Relaxed structures: Im-3m Na(110) on Cmcm TiSi2(010)

6 cells of Na(110) on 6 of TiSi2(010), with [1-1-1] along [001]; the film is strained by +3.1% and −1.6% in the plane and −0.6% along its normal. The learned potential PET-MAD placed the film on the substrate, for up to three pairs of terminations. DFT then relaxed up to 6 Å on each side of the interface, with the rest of the substrate held and the rest of the film rigid, and the same atoms of each slab alone.

The interface (Na24Si48Ti24), relaxed in r2SCAN+rVV10:
96
Lattice="0 7.1268 0 -10.5672 0 0 0 0 35.84" pbc="T T F"
Ti -7.048 0.891 6.586
Ti -3.526 0.891 6.586
Ti -0.003 0.891 6.586
Ti -7.048 4.454 6.586
Ti -3.526 4.454 6.586
Ti -0.003 4.454 6.586
Si -8.809 2.673 6.769
Si -5.287 2.673 6.769
Si -1.764 2.673 6.769
Si -8.809 6.236 6.769
Si -5.287 6.236 6.769
Si -1.764 6.236 6.769
Si -8.807 0.889 8.497
Si -5.284 0.889 8.497
Si -1.762 0.889 8.497
Si -8.807 4.453 8.497
Si -5.284 4.453 8.497
Si -1.762 4.453 8.497
Ti -7.044 2.67 9.165
Ti -3.522 2.67 9.165
Ti 0.001 2.67 9.165
Ti -7.044 6.234 9.165
Ti -3.522 6.234 9.165
Ti 0.001 6.234 9.165
Si -7.045 0.891 11.118
Si -3.522 0.891 11.118
Si 0 0.891 11.118
Si -8.806 2.673 11.126
Si -5.284 2.673 11.126
Si -1.761 2.673 11.126
Si -7.045 4.454 11.118
Si -3.522 4.454 11.118
Si 0 4.454 11.118
Si -8.806 6.236 11.126
Si -5.284 6.236 11.126
Si -1.761 6.236 11.126
Ti -8.806 0.891 13.106
Ti -5.284 0.891 13.106
Ti -1.761 0.891 13.106
Ti -8.806 4.454 13.106
Ti -5.284 4.454 13.106
Ti -1.761 4.454 13.106
Si -7.045 2.672 13.694
Si -3.522 2.673 13.694
Si 0 2.672 13.694
Si -7.045 6.236 13.694
Si -3.522 6.236 13.694
Si 0 6.236 13.694
Si -7.045 0.891 15.306
Si -3.522 0.891 15.306
Si 0 0.891 15.306
Si -7.045 4.454 15.306
Si -3.522 4.455 15.306
Si 0 4.455 15.306
Ti -8.806 2.672 15.842
Ti -5.283 2.673 15.843
Ti -1.761 2.673 15.842
Ti -8.806 6.236 15.842
Ti -5.283 6.236 15.843
Ti -1.761 6.237 15.842
Si -8.807 0.89 17.898
Si -5.283 0.891 17.901
Si -1.758 0.892 17.898
Si -7.045 2.67 17.911
Si -3.521 2.675 17.912
Si 0.001 2.673 17.916
Si -8.807 4.454 17.898
Si -5.284 4.455 17.901
Si -1.759 4.455 17.898
Si -7.045 6.233 17.912
Si -3.521 6.239 17.911
Si 0.001 6.236 17.916
Na -10.565 0.891 20.399
Na -7.051 0.858 20.382
Na -3.51 0.928 20.382
Na -7.053 4.42 20.382
Na -10.566 4.455 20.398
Na -3.511 4.492 20.382
Na -8.766 2.384 23.401
Na -1.781 2.947 23.396
Na -8.764 5.949 23.399
Na -1.782 6.51 23.398
Na -5.273 0.871 23.531
Na -5.274 4.435 23.531
Na -10.546 0.862 26.359
Na -3.501 2.05 26.359
Na -7.023 3.238 26.359
Na -10.546 4.426 26.359
Na -3.501 5.614 26.359
Na -7.023 6.801 26.359
Na -5.262 0.866 29.296
Na -8.784 2.054 29.296
Na -1.74 3.242 29.296
Na -5.262 4.43 29.296
Na -8.784 5.618 29.296
Na -1.74 6.805 29.296

The strained slab of Im-3m Na(110) alone (Na24), relaxed in r2SCAN+rVV10:
24
Lattice="0 7.1268 0 -10.5672 0 0 0 0 22.4" pbc="T T F"
Na -10.544 0.853 6.843
Na -3.499 2.041 6.838
Na -7.013 3.243 6.842
Na -10.53 4.412 6.833
Na -3.49 5.609 6.819
Na -7.014 6.807 6.833
Na -5.257 0.861 9.718
Na -8.777 2.045 9.718
Na -1.729 3.23 9.711
Na -5.249 4.427 9.709
Na -8.775 5.614 9.711
Na -1.745 6.791 9.716
Na -10.536 0.863 12.644
Na -3.491 2.051 12.644
Na -7.014 3.239 12.644
Na -10.536 4.426 12.644
Na -3.491 5.614 12.644
Na -7.014 6.802 12.644
Na -5.252 0.867 15.581
Na -8.775 2.055 15.581
Na -1.73 3.243 15.581
Na -5.252 4.431 15.581
Na -8.775 5.618 15.581
Na -1.73 6.806 15.581

The interface (Na24Si48Ti24), relaxed in r2SCAN+rVV10:
96
Lattice="0 7.1268 0 -10.5672 0 0 0 0 38.4" pbc="T T F"
Si -8.805 0.889 7.637
Si -5.283 0.889 7.637
Si -1.76 0.889 7.637
Si -8.805 4.452 7.637
Si -5.283 4.452 7.637
Si -1.76 4.452 7.637
Ti -7.045 2.671 8.227
Ti -3.522 2.671 8.227
Ti 0 2.671 8.227
Ti -7.045 6.235 8.227
Ti -3.522 6.235 8.227
Ti 0 6.235 8.227
Si -10.565 0.893 10.18
Si -7.043 0.893 10.18
Si -3.52 0.893 10.18
Si -8.805 2.675 10.201
Si -5.282 2.675 10.201
Si -1.76 2.675 10.201
Si -10.565 4.457 10.18
Si -7.043 4.457 10.18
Si -3.52 4.457 10.18
Si -8.805 6.238 10.201
Si -5.282 6.238 10.201
Si -1.76 6.238 10.201
Ti -8.806 0.891 12.197
Ti -5.284 0.891 12.197
Ti -1.761 0.891 12.197
Ti -8.806 4.454 12.197
Ti -5.284 4.454 12.197
Ti -1.761 4.454 12.197
Si -7.045 2.673 12.769
Si -3.522 2.673 12.769
Si 0 2.673 12.769
Si -7.045 6.236 12.769
Si -3.522 6.236 12.769
Si 0 6.236 12.769
Si -7.045 0.891 14.345
Si -3.522 0.891 14.345
Si 0 0.891 14.345
Si -7.045 4.454 14.345
Si -3.522 4.454 14.345
Si 0 4.454 14.345
Ti -8.804 2.673 14.937
Ti -5.285 2.672 14.938
Ti -1.761 2.673 14.924
Ti -8.8 6.237 14.935
Ti -5.289 6.236 14.936
Ti -1.761 6.236 14.928
Si -8.806 0.891 16.945
Si -5.282 0.89 16.945
Si -1.761 0.892 16.94
Si -3.515 2.671 16.949
Si -0.005 2.674 16.949
Si -8.806 4.456 16.946
Si -5.283 4.455 16.945
Si -1.761 4.455 16.939
Si -3.518 6.235 16.95
Si -0.002 6.238 16.949
Si -7.044 2.673 16.959
Si -7.044 6.236 16.962
Ti -7.044 0.888 18.942
Ti -3.502 0.888 18.898
Ti -0.018 0.902 18.895
Ti -3.503 4.443 18.896
Ti -7.045 4.458 18.942
Ti -0.019 4.459 18.897
Si -8.829 2.676 19.427
Si -5.26 2.67 19.424
Si -8.841 6.239 19.484
Si -5.247 6.233 19.471
Si -1.76 6.237 19.561
Si -1.758 2.675 19.749
Na -0.016 0.493 21.955
Na -3.558 1.339 21.97
Na -7.033 2.696 21.963
Na -10.497 4.05 21.964
Na -3.47 4.894 21.957
Na -7.03 6.259 21.99
Na -1.723 2.68 24.833
Na -5.252 0.27 24.916
Na -8.759 1.497 24.899
Na -5.255 3.837 24.899
Na -8.761 5.063 24.914
Na -1.722 6.243 24.866
Na -10.516 0.279 27.8
Na -3.471 1.466 27.8
Na -6.993 2.654 27.8
Na -10.516 3.842 27.8
Na -3.471 5.03 27.8
Na -6.993 6.218 27.8
Na -5.232 0.283 30.737
Na -8.754 1.47 30.737
Na -1.71 2.658 30.737
Na -5.232 3.846 30.737
Na -8.754 5.034 30.737
Na -1.71 6.222 30.737

The interface (Na24Si48Ti24), relaxed in r2SCAN+rVV10:
96
Lattice="0 7.1268 0 -10.5672 0 0 0 0 35.84" pbc="T T F"
Si -7.049 0.892 6.558
Si -3.527 0.892 6.558
Si -0.005 0.892 6.558
Si -8.808 2.679 6.574
Si -5.286 2.679 6.574
Si -1.763 2.679 6.574
Si -7.049 4.456 6.558
Si -3.527 4.456 6.558
Si -0.005 4.456 6.558
Si -8.808 6.242 6.574
Si -5.286 6.242 6.574
Si -1.763 6.242 6.574
Ti -8.809 0.892 8.588
Ti -5.286 0.892 8.588
Ti -1.764 0.892 8.588
Ti -8.809 4.455 8.588
Ti -5.286 4.455 8.588
Ti -1.764 4.455 8.588
Si -7.048 2.674 9.075
Si -3.525 2.674 9.075
Si -0.003 2.674 9.075
Si -7.048 6.238 9.075
Si -3.525 6.238 9.075
Si -0.003 6.238 9.075
Si -7.045 0.89 10.692
Si -3.523 0.89 10.692
Si 0 0.89 10.692
Si -7.045 4.454 10.692
Si -3.523 4.454 10.692
Si 0 4.454 10.692
Ti -8.806 2.673 11.312
Ti -5.284 2.673 11.312
Ti -1.761 2.673 11.312
Ti -8.806 6.236 11.312
Ti -5.284 6.236 11.312
Ti -1.761 6.236 11.312
Si -8.802 0.89 13.275
Si -5.284 0.89 13.29
Si -1.766 0.89 13.275
Si -7.041 2.671 13.318
Si -3.526 2.671 13.318
Si 0 2.671 13.309
Si -8.802 4.453 13.275
Si -5.284 4.453 13.29
Si -1.766 4.453 13.275
Si -7.041 6.234 13.318
Si -3.526 6.234 13.318
Si 0 6.234 13.309
Ti -7.044 0.888 15.285
Ti -3.524 0.888 15.285
Ti -0.001 0.888 15.283
Ti -7.044 4.451 15.285
Ti -3.524 4.451 15.285
Ti -0.001 4.451 15.283
Si -8.811 2.67 15.928
Si -1.758 2.67 15.929
Si -8.811 6.232 15.928
Si -1.758 6.232 15.929
Si -5.284 2.668 16.055
Si -5.284 6.233 16.055
Si -8.816 0.887 17.607
Si -1.752 0.887 17.609
Si -8.816 4.45 17.609
Si -1.752 4.45 17.61
Si -5.284 0.885 17.942
Ti -7.059 2.667 17.915
Ti -3.509 2.67 17.917
Ti -0.001 2.669 17.892
Si -5.284 4.449 17.939
Ti -7.059 6.23 17.915
Ti -3.509 6.233 17.917
Ti -0.001 6.232 17.892
Na -8.75 0.749 20.497
Na -1.813 0.986 20.503
Na -8.752 4.313 20.498
Na -1.813 4.549 20.504
Na -5.289 2.555 20.657
Na -5.286 6.118 20.656
Na -10.514 2.563 23.339
Na -10.517 6.126 23.341
Na -3.475 0.107 23.501
Na -6.998 1.267 23.514
Na -3.472 3.67 23.501
Na -6.998 4.832 23.512
Na -8.744 0.099 26.378
Na -1.699 1.287 26.378
Na -5.222 2.474 26.378
Na -8.744 3.662 26.378
Na -1.699 4.85 26.378
Na -5.222 6.038 26.378
Na -3.46 0.103 29.315
Na -6.983 1.291 29.315
Na -10.505 2.478 29.315
Na -3.46 3.666 29.315
Na -6.983 4.854 29.315
Na -10.505 6.042 29.315
